Relaxed point defects in IrHgIn2 (P42/mnm)

Each is one defect in a periodic cell, named by the atoms that it adds and removes. Nearby atoms may have rearranged, and its site needn't be the most stable one. Unless it was free, the lattice is the bulk crystal's, which may come from another functional.

One Hg vacancy (Hg11In24Ir12), relaxed in r2SCAN+rVV10:
47
Lattice="7.1209 0 -6.9899 0 7.1209 -6.9899 0 0 20.9696" pbc="T T T"
In 6.051 5.919 -8.764
Ir 4.583 4.641 -6.986
In 4.852 2.485 -5.401
In 2.429 4.661 -5.299
In 6.059 5.915 -5.213
Ir 6.051 1.066 -3.493
Ir 1.07 6.055 -3.497
Hg 3.565 7.084 -3.549
Hg 3.556 0.037 -3.441
In 5.957 5.989 -1.864
In 1.062 1.206 -1.777
In 4.692 2.46 -1.691
In 2.269 4.636 -1.589
Hg 3.56 0 0
Ir 2.538 2.48 -0.004
Hg 7.115 3.572 -0.01
Ir 4.629 4.64 -0.005
Hg 3.523 7.094 -0.006
In 2.285 4.63 1.589
In 4.698 2.448 1.67
In 1.07 1.201 1.774
In 5.98 5.994 1.837
Ir 6.041 1.067 3.487
Hg 0.005 3.559 3.505
Ir 1.084 6.042 3.489
In 1.157 1.146 5.116
In 5.998 5.975 5.143
In 4.693 2.406 5.342
In 2.445 4.697 5.327
Ir 2.477 2.481 6.988
Ir 4.644 4.64 6.992
In 2.428 4.715 8.637
In 4.676 2.424 8.653
In 1.123 1.146 8.836
In 5.964 5.975 8.864
Hg 3.56 0 10.485
Ir 6.037 1.079 10.491
Hg 0 3.56 10.485
Hg 7.116 3.562 10.475
Ir 1.08 6.054 10.493
In 1.141 1.127 12.143
In 2.423 4.673 12.31
In 4.836 2.491 12.391
Hg 3.598 0.027 13.986
Ir 2.492 2.481 13.985
Hg 0.006 3.549 13.99
In 1.164 1.132 15.844
